Relaxed point defects in TlBa2IrNb2O9 (R-3m)

Each is one defect in a periodic cell, named by the atoms that it adds and removes. Nearby atoms may have rearranged, and its site needn't be the most stable one. Unless it was free, the lattice is the bulk crystal's, which may come from another functional.

Nb in place of one O atom (Ba8Ir4Nb9O35Tl4, charge +4, atomic moments summing to 0.9 μB), loosely relaxed in r2SCAN:
60
Lattice="-5.8383 -3.3707 7.4506 0 6.7414 7.4506 -5.8383 3.3707 -7.4506" pbc="T T T"
O -5.881 5.29 -5.153
O -7.329 2.396 -5.03
Ba -5.759 3.33 -2.808
O -8.527 3.23 -2.342
Nb -5.845 6.721 -1.165
Nb -8.694 1.685 -1.123
Nb -2.955 1.705 -0.987
O -4.531 2.688 -0.227
O -5.935 5.07 -0.078
O -4.44 7.605 -0.019
O -8.865 0.14 0.245
O -2.931 0.095 0.15
O -7.448 2.518 0.266
O -1.882 2.94 0.516
Nb -5.891 3.309 1.057
Nb -2.336 4.726 1.826
O -5.657 1.803 2.344
O -4.144 4.075 2.368
O -8.637 6.847 2.435
O -4.153 -0.977 2.53
O -6.931 4.26 2.464
O -4.184 8.865 2.49
O -2.579 6.488 2.566
Ba -8.741 1.675 2.723
Ba -5.802 6.711 2.698
Ba -2.868 1.462 2.847
Ir -0.366 3.587 3.505
Ir -5.646 3.32 3.762
Ir -8.604 8.351 3.808
Ba -5.812 -0.011 4.536
Ba -8.657 5.005 4.627
O -8.749 -0.177 4.904
O -7.126 2.563 4.943
O -10.425 2.669 4.905
O -1.462 2.696 4.989
Ba -2.987 5.033 5.143
O -9.934 7.449 5.121
O -5.777 4.82 5.161
O -7.262 7.6 5.21
O -4.156 7.581 5.185
O -4.576 2.399 5.295
O -7.229 -2.239 5.352
Tl -8.905 1.776 6.528
Nb -5.868 3.341 6.492
O -4.549 -0.748 7.091
O -7.5 4.275 7.248
Tl -2.872 1.71 7.307
O -1.524 4.239 7.4
Tl -5.806 6.713 7.471
O -4.463 4.185 7.594
O -6.371 1.868 7.913
Nb -5.74 -0.055 8.38
Nb -8.762 5.166 8.441
Nb -2.852 5.022 8.577
O -4.622 0.809 9.731
O -7.372 5.647 9.805
Ba -5.598 3.431 10.32
Ir -8.599 4.868 11.259
O -6.025 1.596 12.445
Tl -5.862 3.327 14.717

Nb in place of one Ba atom (Ba7Ir4Nb9O36Tl4, charge +3), loosely relaxed in r2SCAN:
60
Lattice="-5.8383 -3.3707 7.4506 0 6.7414 7.4506 -5.8383 3.3707 -7.4506" pbc="T T T"
O -5.94 5.312 -5.099
O -7.085 2.253 -4.87
O -4.76 3.113 -4.184
Ir -8.629 1.729 -3.686
Ir -3.252 1.899 -3.579
Nb -6.2 2.484 -3.093
O -7.959 3.276 -2.39
O -4.729 1.41 -2.209
Nb -5.819 6.671 -1.179
Nb -2.841 1.738 -1.059
Nb -8.736 1.635 -1.042
Tl -8.668 5.026 -0.192
O -10.065 2.609 -0.087
O -5.803 4.972 -0.063
O -7.178 2.337 -0.013
O -4.45 7.661 0.069
O -7.249 7.525 0.153
O -4.164 2.4 0.265
Nb -5.775 3.259 1.005
O -3.99 -0.738 2.406
O -5.883 1.791 2.426
O -10.312 4.144 2.383
O -7.128 4.08 2.355
O -4.497 4.073 2.416
O -1.297 4.245 2.352
Ba -5.905 6.448 2.37
O -7.745 -0.865 2.469
O -8.92 6.968 2.476
O -3.317 7.121 2.477
Ba -2.844 1.767 2.74
Ba -8.842 1.75 2.822
Ir -5.844 3.336 3.738
Ba -5.917 -0.025 4.568
Ba -8.733 5.063 4.605
Ba -2.952 5.114 4.6
O -7.258 7.508 4.938
O -4.477 2.452 5.056
O -7.258 2.612 5.094
O -10.238 2.752 5.052
O -1.483 2.855 5.081
O -5.79 4.93 5.095
O -8.652 -0.02 5.216
Nb -5.801 3.286 6.253
O -7.17 -0.904 7.333
Tl -8.778 1.642 7.262
O -2.878 6.64 7.302
O -5.844 1.696 7.445
O -8.777 6.707 7.394
O -4.358 4.18 7.456
Tl -5.791 6.704 7.501
O -7.254 4.128 7.58
Nb -8.69 4.928 8.418
Nb -2.956 4.988 8.386
Nb -5.793 0.032 8.496
Ba -5.834 3.323 10.172
Ir -5.854 0.092 11.184
O -7.59 4.232 12.309
O -5.795 1.64 12.544
O -4.268 4.432 12.484
Tl -5.832 3.299 14.643

Nb in place of one Ba atom (Ba7Ir4Nb9O36Tl4, charge +2, atomic moments summing to 0.8 μB), loosely relaxed in r2SCAN:
60
Lattice="-5.8383 -3.3707 7.4506 0 6.7414 7.4506 -5.8383 3.3707 -7.4506" pbc="T T T"
O -5.837 5.273 -5.105
O -7.308 2.532 -4.974
O -4.665 2.646 -4.59
Ir -8.633 1.711 -3.679
Ir -3.12 1.8 -3.597
Nb -6.144 2.448 -3.229
O -8.005 3.233 -2.419
O -4.664 1.382 -2.262
Nb -5.838 6.665 -1.175
Nb -8.735 1.706 -1.06
Nb -2.883 1.746 -1.083
Tl -8.69 5.049 -0.125
Tl -5.822 -0.01 0.029
O -5.832 5.012 -0.01
O -8.823 0.073 0.086
O -7.294 2.396 0.119
O -7.274 7.567 0.122
O -4.484 7.664 0.087
O -4.228 2.445 0.238
Nb -5.795 3.282 1.039
O -10.295 4.106 2.377
O -7.12 4.104 2.426
O -4.504 4.107 2.436
O -1.3 4.186 2.382
Ba -5.882 6.515 2.377
O -8.855 6.947 2.44
O -7.616 -0.953 2.469
O -4.116 -0.826 2.469
O -5.852 1.804 2.456
O -3.201 7.045 2.451
Ba -2.837 1.732 2.745
Ba -8.856 1.659 2.825
Ir -5.819 3.343 3.774
Ba -5.891 -0.029 4.587
Ba -8.707 5.049 4.603
Ba -2.925 5.115 4.617
O -7.247 7.569 5.012
O -4.463 2.465 5.116
O -7.208 2.56 5.115
O -10.215 2.75 5.083
O -1.48 2.826 5.067
O -5.771 4.947 5.111
O -8.661 -0.025 5.157
Nb -5.798 3.321 6.294
O -4.357 -0.676 7.156
Tl -8.787 1.662 7.249
O -2.948 6.675 7.297
O -7.261 -0.842 7.41
O -7.355 4.228 7.454
O -4.381 4.223 7.5
O -5.858 1.781 7.564
Nb -8.74 4.991 8.423
Nb -2.944 5.041 8.429
Nb -5.825 0.031 8.487
Ba -5.817 3.339 10.158
Ir -5.824 0.054 11.189
O -7.434 4.302 12.428
O -5.828 1.615 12.53
O -4.126 4.168 12.493
Tl -5.833 3.331 14.624

Nb in place of one Ir atom (Ba8Ir3Nb9O36Tl4, charge +2), loosely relaxed in r2SCAN:
60
Lattice="-5.8383 -3.3707 7.4506 0 6.7414 7.4506 -5.8383 3.3707 -7.4506" pbc="T T T"
O -5.832 5.179 -5.061
O -7.379 2.479 -5.05
O -4.285 2.47 -5.049
Ir -8.745 1.686 -3.72
Ba -5.832 3.378 -2.758
Nb -8.769 1.674 -1.096
Nb -2.892 1.668 -1.103
Nb -5.836 6.793 -1.119
O -8.753 0.004 0.009
Tl -5.834 0.014 0.034
O -2.917 0.008 0.014
O -4.378 2.528 0.039
O -5.841 5.067 0.018
O -7.293 2.528 0.056
Nb -5.824 3.403 0.943
O -7.402 -0.914 2.384
O -4.265 -0.915 2.392
O -7.166 4.118 2.449
O -4.531 4.137 2.44
O -10.329 4.171 2.372
O -1.345 4.167 2.375
O -8.747 6.867 2.388
O -2.909 6.864 2.385
O -5.821 1.815 2.451
Ba -8.824 1.651 2.702
Ba -2.856 1.653 2.711
Ba -5.834 6.789 2.733
Nb -5.855 3.314 3.725
Ir -2.919 8.424 3.727
Ba -8.801 5.094 4.733
Ba -2.875 5.083 4.723
Ba -5.83 -0.082 4.753
O -7.17 2.587 5.005
O -4.5 2.613 5.001
O -5.846 4.883 5.004
O -8.772 -0.127 5.066
O -2.902 -0.124 5.072
O -10.328 2.593 5.056
O -1.345 2.592 5.06
O -4.273 7.647 5.072
O -7.392 7.657 5.074
Nb -5.827 3.402 6.505
O -7.294 -0.837 7.442
O -4.376 -0.836 7.445
Tl -8.746 1.694 7.431
O -5.832 1.692 7.394
Tl -2.917 1.692 7.442
O -10.213 4.218 7.443
O -7.298 4.216 7.417
O -4.37 4.221 7.426
O -1.457 4.217 7.447
Tl -5.831 -3.359 7.451
Nb -5.836 -0.016 8.542
Nb -8.789 5.072 8.558
Nb -2.874 5.077 8.565
Ba -5.834 3.376 10.209
Ir -5.836 0.011 11.167
O -5.84 1.59 12.494
O -7.395 4.265 12.504
O -4.269 4.268 12.512

Nb in place of one Tl atom (Ba8Ir4Nb9O36Tl3, charge +4), loosely relaxed in r2SCAN:
60
Lattice="-5.8383 -3.3707 7.4506 0 6.7414 7.4506 -5.8383 3.3707 -7.4506" pbc="T T T"
Nb -5.816 2.872 -6.221
O -5.839 4.751 -5.654
O -7.179 2.464 -4.967
O -4.498 2.463 -4.934
Ir -5.83 6.536 -3.703
Ba -5.851 3.319 -2.424
Nb -2.85 1.659 -1.064
Nb -8.839 1.657 -1.044
Nb -5.841 6.819 -0.988
O -4.399 2.62 -0.075
O -7.32 2.611 -0.044
Tl -8.736 5.012 0.014
Tl -2.941 5.013 -0.032
O -2.802 0.197 0.235
O -5.855 5.279 0.193
O -9.003 0.204 0.274
Nb -5.839 3.326 1.082
O -8.603 6.859 2.229
O -3.012 6.881 2.225
O -5.837 1.773 2.329
O -7.483 -0.925 2.379
O -4.175 -0.915 2.401
O -10.283 3.807 2.383
O -1.381 3.812 2.402
O -4.5 4.062 2.444
O -7.163 4.063 2.466
Ba -8.639 1.629 2.788
Ba -3.028 1.634 2.769
Ba -5.821 6.48 2.901
Ir -8.619 8.365 3.705
Ir -3.043 8.374 3.705
Ir -5.825 3.248 3.761
Ba -8.768 5.01 4.635
Ba -5.831 -0.136 4.716
Ba -2.886 5.017 4.655
O -8.857 -0.191 5.007
O -2.841 -0.208 5.009
O -7.175 2.423 5.13
O -4.475 2.431 5.134
O -5.806 4.832 5.067
O -7.419 7.556 5.149
O -4.267 7.558 5.126
O -10.298 2.722 5.273
O -1.371 2.711 5.263
Nb -5.825 3.247 6.304
O -7.247 -0.668 7.214
O -4.465 -0.652 7.179
Tl -5.823 6.768 7.179
O -7.388 4.311 7.259
O -4.334 4.29 7.352
O -1.22 4.864 7.505
O -10.461 4.793 7.566
O -5.855 1.854 7.749
Nb -8.605 5.036 8.445
Nb -5.841 0.011 8.46
Nb -3.05 5.031 8.471
Ba -5.833 3.334 10.232
O -5.832 1.453 12.244
O -7.475 4.237 12.388
O -4.184 4.229 12.382

Nb in place of one Tl atom (Ba8Ir4Nb9O36Tl3, charge +3, atomic moments summing to 0.8 μB), loosely relaxed in r2SCAN:
60
Lattice="-5.8383 -3.3707 7.4506 0 6.7414 7.4506 -5.8383 3.3707 -7.4506" pbc="T T T"
O -7.204 2.529 -4.966
O -4.479 2.521 -4.951
Ir -5.826 6.536 -3.646
Ba -5.849 3.349 -2.439
Nb -2.871 1.681 -1.063
Nb -5.842 6.84 -1.062
Nb -8.815 1.684 -1.044
O -4.403 2.614 -0.059
O -7.304 2.617 -0.038
Tl -2.951 5.04 0.014
Tl -8.726 5.036 0.059
O -8.884 0.163 0.188
O -2.861 0.154 0.16
O -5.851 5.236 0.172
Nb -5.835 3.374 1.079
Nb -5.832 9.479 1.156
O -5.837 1.796 2.345
O -8.648 6.842 2.258
O -2.971 6.856 2.26
O -7.458 -0.906 2.401
O -4.208 -0.89 2.417
O -10.324 3.741 2.378
O -1.334 3.76 2.396
O -7.166 4.078 2.487
O -4.497 4.077 2.47
Ba -8.633 1.637 2.815
Ba -3.028 1.644 2.808
Ba -5.828 6.477 2.922
Ir -8.626 8.383 3.695
Ir -3.043 8.389 3.696
Ir -5.829 3.257 3.781
Ba -5.832 -0.137 4.708
Ba -8.772 5.033 4.712
Ba -2.883 5.04 4.725
O -8.9 -0.177 4.985
O -2.805 -0.188 4.982
O -7.181 2.423 5.137
O -4.475 2.427 5.139
O -5.818 4.831 5.105
O -7.398 7.592 5.11
O -4.285 7.586 5.099
O -1.439 2.74 5.282
O -10.224 2.763 5.294
Nb -5.826 3.209 6.335
O -4.386 -0.562 7.139
O -7.317 -0.566 7.161
Tl -5.832 6.77 7.172
O -7.359 4.275 7.32
O -4.363 4.269 7.396
O -10.431 4.731 7.603
O -1.246 4.776 7.57
O -5.845 1.793 7.729
Nb -5.844 -0.089 8.443
Nb -8.583 5.034 8.484
Nb -3.081 5.036 8.507
O -5.85 -2.151 8.625
Ba -5.84 3.247 10.281
O -5.847 1.597 12.45
O -7.487 4.259 12.396
O -4.175 4.253 12.395

Tl in place of one O atom (Ba8Ir4Nb8O35Tl5, charge +1), loosely relaxed in r2SCAN:
60
Lattice="-5.8383 -3.3707 7.4506 0 6.7414 7.4506 -5.8383 3.3707 -7.4506" pbc="T T T"
O -4.299 2.467 -5.097
O -7.406 2.442 -4.983
Ir -2.947 1.692 -3.72
Ir -8.766 1.686 -3.647
Ba -5.816 3.336 -2.808
Nb -5.762 6.699 -1.353
Nb -8.579 1.584 -1.089
Nb -2.87 1.689 -0.975
O -7.116 2.469 -0.089
O -5.824 4.996 -0.141
O -7.238 7.53 0.09
O -4.192 2.568 0.177
Tl -5.78 -0.037 0.322
O -9.927 2.357 0.33
Nb -5.814 3.435 1.067
Tl -2.323 4.719 1.836
O -7.21 4.162 2.337
O -7.428 -0.911 2.375
O -4.245 -0.926 2.446
O -5.836 1.828 2.374
O -0.249 1.932 2.449
O -4.515 4.287 2.426
O -3.057 6.833 2.437
O -8.734 6.873 2.475
Ba -8.651 1.62 2.717
Ba -5.847 6.745 2.66
Ba -3.029 1.51 2.883
Ir -0.531 3.67 3.602
Ir -5.853 3.394 3.716
Ba -8.709 5.052 4.639
Ba -5.849 0.008 4.804
O -8.736 -0.125 5.046
O -10.182 2.547 5.04
O -7.177 2.575 5.022
O -4.53 2.604 5.048
O -7.324 7.589 5.026
O -1.541 2.678 5.087
O -5.91 4.873 5.143
O -0.254 5.044 5.103
Ba -3.095 5.155 5.108
O -2.962 -0.13 5.17
O -4.253 7.728 5.157
Nb -5.826 3.329 6.472
Tl -8.815 1.715 6.628
O -5.77 1.524 7.323
Tl -2.839 1.682 7.271
O -10.172 4.228 7.324
O -7.124 -0.845 7.362
O -8.63 6.627 7.386
O -4.333 4.167 7.486
O -2.86 6.708 7.483
O -7.253 4.031 7.619
Nb -5.601 -0.128 8.503
Nb -8.81 5.005 8.522
Nb -2.793 4.978 8.552
O -4.744 0.98 9.89
Ba -5.748 3.556 10.346
O -7.425 4.32 12.506
O -4.277 4.285 12.622
Tl -5.798 3.304 14.745

Tl in place of one O atom (Ba8Ir4Nb8O35Tl5, charge +3), loosely relaxed in r2SCAN:
60
Lattice="-5.8383 -3.3707 7.4506 0 6.7414 7.4506 -5.8383 3.3707 -7.4506" pbc="T T T"
O -4.293 2.409 -5.1
O -7.384 2.445 -5.011
Ir -8.735 1.671 -3.665
Ba -5.807 3.379 -2.791
Nb -8.549 1.562 -1.094
Nb -5.886 6.766 -1.106
Nb -2.887 1.686 -0.97
O -5.749 5.002 -0.18
O -7.122 2.476 -0.054
O -7.272 7.552 0.032
O -9.927 2.349 0.242
O -4.183 2.613 0.15
Tl -5.785 -0.032 0.287
Nb -5.811 3.404 1.09
Tl -2.28 4.671 1.957
O -0.199 1.869 2.345
O -7.146 4.199 2.342
O -7.396 -0.932 2.359
O -4.248 -0.92 2.448
O -5.81 1.82 2.359
O -4.453 4.247 2.439
O -2.958 6.792 2.449
O -8.734 6.856 2.444
Ba -8.655 1.627 2.687
Ba -5.812 6.733 2.801
Ba -3.003 1.494 2.928
Ir -0.271 3.529 3.577
Ir -5.824 3.375 3.725
Ir -2.913 8.419 3.731
Ba -8.746 5.028 4.661
Ba -5.856 0.005 4.796
O -10.5 2.682 4.766
O -8.767 -0.108 5.033
O -7.21 2.589 5.023
O -1.448 2.685 5.031
O -7.308 7.576 5.017
O -4.541 2.553 5.079
O -5.857 4.865 5.128
Ba -3.04 5.138 5.141
O -4.219 7.707 5.141
O -2.901 -0.163 5.158
Nb -5.823 3.354 6.47
Tl -8.831 1.742 6.624
Tl -2.872 1.656 7.294
O -10.157 4.136 7.324
Tl -11.627 6.713 7.329
O -7.163 -0.781 7.368
O -5.839 1.556 7.383
O -8.646 6.615 7.404
O -4.338 4.178 7.486
O -2.861 6.718 7.487
O -7.29 4.024 7.565
Nb -5.567 -0.144 8.432
Nb -8.771 5.011 8.552
Nb -2.863 5.021 8.62
O -4.615 0.913 9.805
Ba -5.721 3.53 10.379
O -5.942 1.591 12.486
O -7.399 4.341 12.53
O -4.23 4.275 12.607

Tl in place of one O atom (Ba8Ir4Nb8O35Tl5, charge +2, atomic moments summing to 0.9 μB), loosely relaxed in r2SCAN:
60
Lattice="-5.8383 -3.3707 7.4506 0 6.7414 7.4506 -5.8383 3.3707 -7.4506" pbc="T T T"
O -4.299 2.448 -5.089
O -7.403 2.446 -4.993
Ir -8.757 1.682 -3.651
Ir -2.941 1.682 -3.715
Ba -5.821 3.372 -2.803
Nb -5.852 6.748 -1.167
Nb -8.567 1.576 -1.089
Nb -2.886 1.694 -0.976
O -7.117 2.48 -0.071
O -5.812 5.032 -0.095
O -2.874 -0.019 0.042
O -7.273 7.556 0.055
O -4.19 2.599 0.17
Tl -5.787 -0.032 0.264
O -9.926 2.355 0.301
Nb -5.812 3.415 1.096
Tl -2.306 4.695 1.843
O -7.417 -0.918 2.38
O -5.831 1.822 2.379
O -0.254 1.895 2.362
O -7.194 4.173 2.352
O -4.478 4.26 2.447
O -4.251 -0.919 2.45
O -3.001 6.807 2.456
O -8.738 6.871 2.463
Ba -8.651 1.62 2.705
Ba -5.836 6.74 2.736
Ba -3.019 1.516 2.906
Ir -0.342 3.567 3.588
Ir -5.845 3.39 3.726
Ba -8.75 5.044 4.644
Ba -5.862 0.012 4.787
O -10.397 2.642 4.919
O -8.77 -0.118 5.034
O -7.202 2.594 5.02
O -7.322 7.585 5.024
O -4.53 2.594 5.065
O -1.465 2.661 5.065
O -5.891 4.876 5.137
Ba -3.057 5.14 5.112
O -2.94 -0.143 5.17
O -4.248 7.713 5.15
Nb -5.833 3.343 6.469
Tl -8.866 1.754 6.586
O -7.136 -0.816 7.323
O -5.803 1.533 7.314
Tl -2.868 1.668 7.297
O -10.193 4.185 7.374
O -8.643 6.618 7.398
O -4.349 4.178 7.494
O -7.277 4.024 7.606
Nb -5.598 -0.132 8.447
Nb -8.787 5.011 8.551
Nb -2.848 5.014 8.59
O -4.692 0.972 9.812
Ba -5.747 3.54 10.362
O -5.98 1.621 12.521
O -7.426 4.313 12.518
O -4.26 4.287 12.622
Tl -5.796 3.334 14.766

Tl in place of one Ba atom (Ba7Ir4Nb8O36Tl5, charge -1), loosely relaxed in r2SCAN:
60
Lattice="-5.8383 -3.3707 7.4506 0 6.7414 7.4506 -5.8383 3.3707 -7.4506" pbc="T T T"
O -7.439 2.445 -5.039
O -4.227 2.45 -5.031
O -5.828 5.225 -5.031
Ir -8.779 1.674 -3.688
Tl -5.838 3.374 -2.902
Nb -8.722 1.711 -1.133
Nb -2.955 1.714 -1.135
Nb -5.838 6.697 -1.133
O -8.788 0.013 0.032
O -2.915 0.015 0.029
O -10.219 2.49 0.04
O -7.318 2.517 0.031
O -4.369 2.518 0.025
O -1.474 2.5 0.045
O -5.847 5.073 0.027
O -7.29 7.589 0.021
O -4.41 7.587 0.045
Nb -5.837 3.37 1.071
O -7.423 -0.911 2.41
O -4.246 -0.908 2.422
O -5.842 1.814 2.401
O -1.333 4.14 2.415
O -10.342 4.152 2.404
O -7.188 4.158 2.398
O -4.483 4.153 2.388
O -8.753 6.891 2.418
O -2.921 6.891 2.42
Ba -8.821 1.646 2.7
Ba -2.855 1.656 2.715
Ba -5.83 6.814 2.713
Ir -5.836 3.38 3.728
Ir -8.73 -1.695 3.763
Ir -11.672 3.405 3.759
Ba -5.838 0.016 4.629
Ba -8.747 5.053 4.63
Ba -2.918 5.055 4.665
O -8.624 -0.089 5.092
O -3.064 -0.092 5.094
O -7.199 2.596 5.062
O -4.473 2.595 5.06
O -10.233 2.696 5.09
O -1.435 2.679 5.078
O -5.828 4.947 5.067
O -7.454 7.508 5.094
O -4.235 7.524 5.084
Nb -5.836 3.369 6.346
Tl -8.773 1.68 7.388
O -5.84 1.681 7.45
Tl -2.906 1.681 7.419
Tl -5.837 6.758 7.351
O -7.295 4.206 7.466
O -4.39 4.207 7.477
Nb -5.84 -0.035 8.484
Nb -8.784 5.075 8.481
Nb -2.89 5.08 8.483
Ba -5.841 3.376 10.127
O -5.847 1.611 12.534
O -7.367 4.249 12.535
O -4.316 4.255 12.529
Tl -5.833 3.372 14.6

Ba in place of one Tl atom (Ba23Ir11Nb22O99Tl10, charge +1), relaxed in r2SCAN:
165
Lattice="8.7574 8.4268 -7.4506 11.6765 -3.3707 7.4506 0 -3.3707 -14.9011" pbc="T T T"
O 10.3 4.166 -19.991
Ir 11.66 3.383 -18.645
Ba 8.759 5.056 -17.633
O 7.2 2.592 -17.305
O 10.318 2.597 -17.306
O 13.021 2.599 -17.32
Nb 2.944 -1.668 -15.988
Nb 11.676 3.372 -15.996
Ba 0.002 -3.37 -14.897
O 4.378 -0.843 -14.889
O 7.299 -0.844 -14.899
O 5.838 1.685 -14.907
Tl 8.762 1.686 -14.902
O 11.683 1.686 -14.912
Tl 14.587 1.684 -14.908
O 17.593 1.681 -14.902
O 7.301 4.212 -14.899
O 10.219 4.214 -14.9
O 13.14 4.211 -14.91
Nb 5.851 0.008 -13.803
Nb 11.679 0.001 -13.816
Nb 8.759 5.056 -13.808
O 4.275 -4.257 -12.518
O 5.845 -1.565 -12.505
O 11.681 -1.565 -12.508
O 4.488 0.789 -12.505
O 7.204 0.788 -12.503
O 10.323 0.786 -12.513
O 13.037 0.783 -12.511
O 16.164 0.796 -12.52
O 18.892 0.794 -12.538
O 8.759 3.506 -12.485
O 14.592 3.489 -12.509
O 10.111 5.844 -12.498
Ba 2.93 -1.676 -12.158
Ba 8.76 -1.689 -12.17
Ba 14.592 -1.69 -12.163
Ba 5.84 3.372 -12.166
Ba 11.674 3.367 -12.169
Ba 17.504 3.377 -12.156
Ir 5.844 0.002 -11.173
Ir 11.679 0.004 -11.18
Ir 17.535 0.008 -11.193
Ir 8.758 5.077 -11.159
Ba 5.835 -3.368 -10.191
Ba 11.676 -3.358 -10.197
Ba 8.757 1.679 -10.191
Ba 14.598 1.682 -10.187
O 2.913 -3.488 -9.855
O 1.353 -0.792 -9.853
O 16.177 -0.777 -9.867
O 17.524 1.564 -9.854
O 8.773 -3.488 -9.833
O 14.582 -3.483 -9.833
O 4.485 -0.782 -9.844
O 7.197 -0.786 -9.841
O 10.319 -0.778 -9.849
O 13.037 -0.779 -9.848
O 5.841 1.568 -9.84
O 11.676 1.576 -9.85
O 7.393 4.285 -9.831
O 10.125 4.282 -9.834
O 13.245 4.27 -9.843
O 15.96 4.271 -9.849
O 8.758 6.644 -9.813
Nb 11.677 0.012 -8.551
Nb 8.737 -5.044 -8.54
Nb 5.841 0.001 -8.537
Nb 17.519 0.001 -8.543
Nb 8.76 5.027 -8.536
Nb 14.608 5.05 -8.545
O 10.256 -4.277 -7.454
O 13.102 -4.276 -7.451
O 0.002 -1.686 -7.45
Tl 2.922 -1.685 -7.452
O 5.843 -1.687 -7.451
Tl 8.754 -1.681 -7.452
O 11.678 -1.69 -7.466
Tl 14.602 -1.676 -7.454
O 10.219 0.842 -7.45
O 13.137 0.842 -7.455
O 16.056 0.84 -7.459
O 14.596 3.371 -7.451
O 13.137 5.903 -7.459
O 10.189 5.964 -7.457
O 7.303 -4.22 -7.44
O 4.382 0.844 -7.442
O 7.301 0.842 -7.447
Tl 5.836 3.362 -7.445
O 8.762 3.374 -7.436
Tl 11.682 3.368 -7.449
Tl 17.517 3.368 -7.449
O 7.343 5.959 -7.444
Nb 5.83 -3.367 -6.357
Nb 11.677 -3.342 -6.364
Nb 2.918 1.683 -6.358
Nb 8.76 1.672 -6.35
Nb 14.597 1.683 -6.364
Nb 11.704 6.73 -6.364
O 11.676 -4.962 -5.092
O 4.478 -2.587 -5.053
O 7.192 -2.586 -5.059
O 10.311 -2.598 -5.07
O 13.045 -2.6 -5.07
O 8.762 0.108 -5.052
O 14.596 0.116 -5.061
O 7.4 2.463 -5.054
O 10.118 2.462 -5.052
O 13.24 2.47 -5.06
O 15.952 2.467 -5.057
O 5.855 5.168 -5.068
O 11.665 5.173 -5.069
O 2.912 0.12 -5.046
O 4.259 2.46 -5.032
O 19.083 2.475 -5.05
O 17.524 5.173 -5.047
Ba 5.838 0.001 -4.713
Ba 11.681 0.006 -4.71
Ba 8.762 5.042 -4.706
Ba 14.601 5.052 -4.711
Ir 5.84 -3.372 -3.726
Ir 11.678 -3.394 -3.744
Ir 2.901 1.675 -3.707
Ir 8.759 1.679 -3.722
Ir 14.594 1.682 -3.728
Ba 2.932 -1.694 -2.743
Ba 8.763 -1.683 -2.733
Ba 14.597 -1.688 -2.736
Ba 5.847 3.374 -2.739
Ba 11.677 3.374 -2.733
Ba 17.507 3.36 -2.745
O 10.327 -4.161 -2.403
O 5.846 -1.806 -2.393
O 11.679 -1.825 -2.418
O 1.544 0.891 -2.36
O 4.273 0.889 -2.381
O 7.401 0.901 -2.39
O 10.116 0.897 -2.39
O 13.234 0.895 -2.398
O 15.95 0.894 -2.396
O 8.757 3.249 -2.394
O 14.592 3.249 -2.396
O 16.163 5.941 -2.381
Nb 11.679 -3.374 -1.092
Nb 8.76 1.683 -1.086
Nb 14.588 1.677 -1.098
O 7.299 -2.527 0.007
O 10.22 -2.53 -0.002
O 13.138 -2.529 -0.003
O 2.85 0.003 0.002
Tl 5.85 0.002 0.003
O 8.756 -0.002 0.009
Tl 11.677 -0.002 0
O 14.601 -0.001 0.006
O 10.22 2.527 0
O 13.141 2.528 -0.001
O 16.064 2.528 -0.015
Nb 8.762 -1.688 1.092
Nb 17.492 3.356 1.087
O 7.417 -0.915 2.417
O 10.118 -0.913 2.404
O 13.237 -0.909 2.403
Ba 11.678 -3.373 2.733
Ir 8.776 -1.699 3.743
O 10.136 -2.485 5.087
